Relaxed structures: Pca21 ZrO2(110) on F-43m InAs(110)

2 cells of ZrO2(110) on 3 of InAs(110), with [1-10] along [1-1-2]; the film is strained by +3.7% and +2.0% in the plane and −1.6% along its normal. The learned potential PET-MAD placed the film on the substrate, for up to three pairs of terminations. DFT then relaxed up to 6 Å on each side of the interface, with the rest of the substrate held and the rest of the film rigid, and the same atoms of each slab alone.

The strained slab of Pca21 ZrO2(110) alone (80 O and 40 Zr atoms), relaxed in r2SCAN+rVV10:
120
Lattice="4.3047 6.0877 0 -8.6093 6.0877 0 0 0 30.24" pbc="T T F"
O 0.984 2.379 6.878
O -3.321 5.424 6.878
O 0.38 6.501 6.892
O -3.925 9.545 6.892
O -0.953 3.938 7.117
O -5.258 6.982 7.117
Zr -0.906 1.774 7.336
Zr -5.211 4.817 7.336
Zr 0.967 4.664 7.36
O 3 5.779 7.399
Zr -3.338 7.708 7.36
O -1.304 8.823 7.399
O -2.658 2.498 8.195
O -6.962 5.542 8.195
Zr -2.162 4.64 8.601
Zr -0.079 7.537 8.59
Zr -6.467 7.684 8.601
Zr -4.383 10.58 8.589
O 2.088 3.743 8.902
O -2.217 6.787 8.902
O -0.027 1.604 9.077
O -4.331 4.648 9.077
O 0.005 5.353 9.079
O -4.3 8.397 9.08
O -1.836 3.719 10.437
O 3.321 5.506 10.4
O -6.141 6.763 10.437
O -0.984 8.55 10.4
O 1.282 7.153 10.61
O -3.023 10.197 10.61
Zr 1.286 4.848 10.729
Zr -3.018 7.892 10.729
Zr -1.026 1.708 10.874
Zr -5.331 4.752 10.874
O 0.817 2.922 11.278
O -3.488 5.966 11.278
O -0.455 5.691 11.781
O -4.76 8.735 11.781
Zr 0.085 7.787 12.243
Zr -4.219 10.831 12.243
Zr -2.12 4.637 12.363
Zr -6.425 7.681 12.363
O -0.001 0.803 12.471
O -4.305 3.847 12.471
O -2.058 2.471 12.636
O 2.219 4.882 12.609
O -6.362 5.515 12.636
O -2.085 7.926 12.609
O 1.26 2.588 14.013
O -3.045 5.632 14.013
O 0.408 6.887 14.041
O -3.896 9.931 14.041
O -0.787 4.25 14.178
O -5.091 7.293 14.178
Zr -0.809 1.928 14.287
Zr -5.114 4.971 14.287
Zr 1.263 4.888 14.404
Zr -3.042 7.932 14.404
O 3.058 6.096 14.868
O -1.247 9.139 14.868
O -2.521 2.769 15.374
O -6.826 5.813 15.374
Zr -1.98 4.865 15.836
Zr -6.285 7.909 15.836
Zr 0.119 7.803 15.956
Zr -4.186 10.847 15.956
O 2.238 3.969 16.064
O -2.067 7.013 16.064
O 0.153 1.96 16.201
O -4.151 5.004 16.201
O 0.181 5.637 16.229
O -4.123 8.681 16.229
O -1.658 3.966 17.633
O 3.498 5.754 17.606
O -5.962 7.01 17.633
O -0.806 8.798 17.606
O 1.452 7.416 17.771
O -2.853 10.459 17.771
Zr 1.43 5.094 17.879
Zr -2.875 8.138 17.879
Zr -0.803 1.967 17.997
Zr -5.108 5.011 17.997
O 0.992 3.174 18.46
O -3.313 6.218 18.46
O -0.276 5.941 18.96
O -4.58 8.985 18.96
Zr 0.256 8.085 19.363
Zr -4.049 11.129 19.363
Zr -1.935 4.854 19.508
Zr -6.24 7.898 19.508
O 0.192 1.053 19.631
O -4.112 4.097 19.631
O -1.884 2.719 19.841
O 2.394 5.131 19.807
O -6.189 5.763 19.841
O -1.911 8.175 19.807
O 1.475 2.846 21.165
O -2.83 5.89 21.165
O 0.685 7.161 21.16
O -3.62 10.204 21.16
O -0.62 4.464 21.335
O -4.924 7.507 21.335
Zr 1.421 5.124 21.64
Zr -2.884 8.167 21.64
Zr -0.615 2.202 21.655
Zr -4.92 5.246 21.655
O 3.273 6.32 22.044
O -1.032 9.364 22.044
O -2.249 2.933 22.854
Zr -1.862 5.211 22.88
O -6.554 5.977 22.854
Zr 0.235 7.931 22.898
Zr -6.167 8.255 22.88
Zr -4.069 10.975 22.898
O 2.492 4.223 23.124
O -1.813 7.267 23.124
O 0.51 2.127 23.361
O -3.795 5.17 23.361
O 0.289 5.951 23.372
O -4.015 8.995 23.372

The interface (33 As, 33 In, 80 O and 40 Zr atoms), relaxed in r2SCAN+rVV10:
186
Lattice="4.3047 6.0877 0 -8.6093 6.0877 0 0 0 56" pbc="T T F"
As -2.147 1.722 7.529
As -6.452 7.81 7.529
As -2.147 7.81 7.529
In 0.003 0.433 8.262
In -4.302 6.521 8.262
In 0.003 6.521 8.262
In -2.143 3.034 9.841
In -6.447 9.122 9.841
In -2.143 9.122 9.841
As -4.296 4.554 9.963
As 0.009 4.554 9.963
As -4.296 10.642 9.963
In 0.003 0.021 12.115
As -2.148 1.553 12.056
In -4.301 6.109 12.115
In 0.003 6.109 12.115
As -6.453 7.641 12.056
As -2.148 7.641 12.056
In -2.152 3.044 14.232
In 2.152 3.044 14.232
As -4.305 4.566 14.232
As 0 4.566 14.232
In -2.152 9.132 14.232
As -4.305 10.653 14.232
In 0 0 16.385
As -2.152 1.522 16.385
In -4.305 6.088 16.385
In 0 6.088 16.385
As -6.457 7.61 16.385
As -2.152 7.61 16.385
In -2.152 3.044 18.537
In 2.152 3.044 18.537
As -4.305 4.566 18.537
As 0 4.566 18.537
In -2.152 9.132 18.537
As -4.305 10.653 18.537
In 0 0 20.689
As -2.152 1.522 20.689
In -4.305 6.088 20.689
In 0 6.088 20.689
As -6.457 7.61 20.689
As -2.152 7.61 20.689
In -2.152 3.044 22.842
In 2.152 3.044 22.842
As -4.305 4.566 22.842
As 0 4.566 22.842
In -2.152 9.132 22.842
As -4.305 10.653 22.842
In 4.259 6.094 24.947
As 2.089 7.564 24.943
In -0.049 6.027 25.008
In -4.338 6.103 24.973
As -2.165 7.608 25.008
As -6.509 7.616 25.056
As -4.43 10.59 26.997
In -2.251 2.91 27.127
As -0.068 4.417 27.134
As -4.337 4.513 27.093
In -2.251 9.157 27.158
In -6.487 8.99 27.364
In -4.284 6.413 28.874
In -0.372 6.233 28.957
In 4.105 5.905 29.194
As 2.035 7.605 29.347
As -2.288 7.935 29.457
As -6.606 7.419 29.597
O -4.751 10.16 30.235
O -0.569 5.33 30.933
Zr -1.419 3.355 31.682
Zr -3.778 9.85 31.841
O -1.753 10.25 31.845
O -3.887 6.423 31.878
Zr 0.624 6.733 31.935
Zr -5.868 6.149 32.04
O 0.391 8.715 31.982
O 0.449 3.107 32.068
O -8.037 5.772 32.145
O -1.69 1.316 32.199
O -2.033 4.33 33.313
O 1.409 5.489 33.379
O -2.894 8.507 33.365
O -0.838 6.92 33.523
O -6.267 7.467 33.469
Zr -0.843 9.207 33.519
O -5.121 10.001 33.534
Zr -2.944 6.329 33.677
Zr 3.508 6.259 33.662
Zr 1.393 3.282 33.804
O -4.862 5.196 33.992
O -0.308 2.048 34.386
O 0.89 8.431 34.724
O -3.372 11.453 34.784
Zr 0.333 6.324 35.235
Zr -3.92 9.365 35.224
Zr -1.767 3.384 35.32
Zr -6.086 6.491 35.374
O -3.913 7.198 35.418
O 0.391 4.221 35.47
O -1.78 9.235 35.547
O -1.893 5.537 35.555
O 2.476 6.199 35.574
O -6.132 8.645 35.639
O -0.868 2.395 36.969
O -5.173 5.439 36.969
O -0.017 7.228 36.997
O -4.322 10.271 36.997
O -3.127 3.778 37.134
O -7.431 6.822 37.134
Zr 1.2 3.056 37.243
Zr -3.105 6.099 37.243
Zr 3.433 6.183 37.36
Zr -0.871 9.226 37.36
O 1.638 4.975 37.824
O -2.667 8.019 37.824
O -1.393 5.258 38.33
O -5.697 8.302 38.33
Zr -1.933 3.162 38.792
Zr -6.238 6.205 38.792
Zr 0.272 6.311 38.912
Zr -4.032 9.355 38.912
O 2.458 7.102 39.02
O -1.847 10.146 39.02
O 0.238 3.023 39.157
O -4.067 6.067 39.157
O 0.21 8.478 39.185
O -4.095 11.522 39.185
O -2.256 4.061 40.589
O 1.198 5.317 40.562
O -6.561 7.105 40.589
O -3.107 8.361 40.562
O -1.061 6.699 40.727
O -5.366 9.743 40.727
Zr 3.266 5.977 40.836
Zr -1.039 9.021 40.836
Zr 1.194 3.017 40.953
Zr -3.11 6.06 40.953
O -0.601 1.809 41.416
O -4.905 4.853 41.416
O 0.673 8.18 41.923
O -3.631 11.223 41.923
Zr 0.133 6.083 42.384
Zr -4.172 9.127 42.384
Zr -1.966 3.145 42.504
Zr -6.271 6.189 42.504
O 0.219 3.936 42.612
O -4.086 6.979 42.612
O -2.029 5.312 42.777
O 2.304 5.945 42.75
O -6.333 8.355 42.777
O -2.001 8.989 42.75
O -0.99 2.17 44.116
O -5.294 5.214 44.116
O -0.266 6.935 44.197
O -4.571 9.979 44.197
O -3.271 3.494 44.295
O -7.575 6.538 44.295
Zr 1.046 2.83 44.418
Zr -3.259 5.874 44.418
Zr 3.31 5.841 44.482
Zr -0.995 8.885 44.482
O 1.408 4.714 45.065
O -2.896 7.758 45.065
O -1.69 5.033 45.734
O -5.995 8.077 45.734
Zr -2.046 2.809 45.928
Zr -6.351 5.853 45.928
O 2.357 6.804 46.11
O -1.948 9.848 46.11
O 0.088 2.679 46.315
O -4.217 5.723 46.315
Zr 0.075 6.066 46.306
Zr -4.23 9.11 46.306
O 0.109 8.196 46.385
O -4.195 11.24 46.385
Zr 1.298 2.182 47.809
O -2.141 3.504 47.779
Zr -3.007 5.226 47.809
Zr 2.997 5.722 47.831
O -6.445 6.548 47.779
Zr -1.308 8.765 47.831
O -1.452 6.633 47.903
O -5.757 9.677 47.903
O 1.024 5.584 47.978
O -3.281 8.628 47.978
O -0.297 1.121 48.663
O -4.601 4.165 48.663

The strained slab of Pca21 ZrO2(110) alone (80 O and 40 Zr atoms), relaxed in r2SCAN+rVV10:
120
Lattice="4.3047 6.0877 0 -8.6093 6.0877 0 0 0 30.72" pbc="T T F"
O -0.732 5.008 6.575
O -5.038 8.048 6.579
O 2.307 7.299 7.335
O -0.173 8.366 7.28
O -1.999 10.34 7.335
O -4.48 11.408 7.28
Zr -1.215 3.153 7.407
Zr -5.519 6.192 7.412
Zr 0.343 6.454 7.396
Zr -3.964 9.496 7.396
O 0.698 2.907 7.463
O -3.605 5.948 7.464
O 1.343 5.312 8.848
O -2.962 8.354 8.848
O -2.073 4.123 8.919
Zr 3.349 6.053 8.938
O -6.382 7.166 8.919
Zr -0.956 9.096 8.938
O -0.895 6.693 9.122
O -5.201 9.735 9.122
Zr 1.4 3.047 9.301
Zr -2.903 6.092 9.301
O -0.575 1.972 9.511
O -4.882 5.018 9.507
O 0.759 8.283 10.168
O -3.546 11.325 10.168
Zr 0.323 6.113 10.75
Zr -1.889 3.167 10.814
Zr -6.195 6.212 10.814
Zr -3.982 9.156 10.75
O 0.345 3.975 10.941
O -3.96 7.018 10.94
O 2.41 6.078 11.041
O -1.894 9.121 11.041
O -1.95 5.308 11.12
O -6.254 8.351 11.12
O -0.955 2.199 12.458
O -5.259 5.243 12.458
O -0.103 7.031 12.485
O -4.408 10.075 12.485
O -3.213 3.582 12.623
O -7.518 6.625 12.623
Zr 1.114 2.86 12.731
Zr -3.191 5.903 12.731
Zr 3.347 5.987 12.849
Zr -0.958 9.03 12.849
O 1.552 4.779 13.312
O -2.753 7.823 13.312
O -1.479 5.062 13.819
O -5.783 8.106 13.819
Zr -2.019 2.966 14.28
Zr -6.324 6.009 14.28
Zr 0.186 6.115 14.4
Zr -4.118 9.159 14.4
O 2.372 6.906 14.508
O -1.933 9.95 14.508
O 0.151 2.827 14.646
O -4.153 5.871 14.646
O 0.124 8.282 14.673
O -4.181 11.326 14.673
O -2.342 3.865 16.078
O 1.111 5.121 16.05
O -6.647 6.909 16.078
O -3.193 8.165 16.05
O -1.147 6.503 16.215
O -5.452 9.547 16.215
Zr 3.18 5.781 16.324
Zr -1.125 8.825 16.324
Zr 1.108 2.821 16.441
Zr -3.196 5.864 16.441
O -0.687 1.613 16.905
O -4.992 4.657 16.905
O 0.587 7.984 17.411
O -3.718 11.027 17.411
Zr 0.047 5.887 17.873
Zr -4.258 8.931 17.873
Zr -2.052 2.949 17.993
Zr -6.357 5.993 17.993
O 0.133 3.74 18.101
O -4.172 6.783 18.101
O 2.217 5.749 18.239
O -2.087 8.793 18.239
O -2.115 5.116 18.266
O -6.42 8.159 18.266
O -1.076 1.974 19.604
O -5.381 5.018 19.604
O -0.352 6.739 19.685
O -4.657 9.783 19.685
O -3.357 3.298 19.784
O -7.662 6.342 19.784
Zr 0.959 2.634 19.906
Zr -3.345 5.678 19.906
Zr 3.224 5.645 19.97
Zr -1.081 8.689 19.97
O 1.322 4.518 20.553
O -2.983 7.562 20.553
O -1.777 4.837 21.222
O -6.081 7.881 21.222
Zr -2.132 2.613 21.417
Zr -6.437 5.657 21.417
O 2.271 6.608 21.599
O -2.034 9.652 21.599
O 0.002 2.483 21.804
O -4.303 5.527 21.804
Zr -0.012 5.87 21.795
Zr -4.316 8.914 21.795
O 0.023 8 21.873
O -4.281 11.044 21.873
Zr 1.211 1.986 23.298
O -2.227 3.308 23.267
Zr -3.093 5.029 23.298
Zr 2.911 5.525 23.32
O -6.532 6.351 23.267
Zr -1.394 8.569 23.32
O -1.538 6.437 23.392
O -5.843 9.481 23.392
O 0.938 5.388 23.466
O -3.367 8.432 23.466
O -0.383 0.924 24.151
O -4.688 3.968 24.151
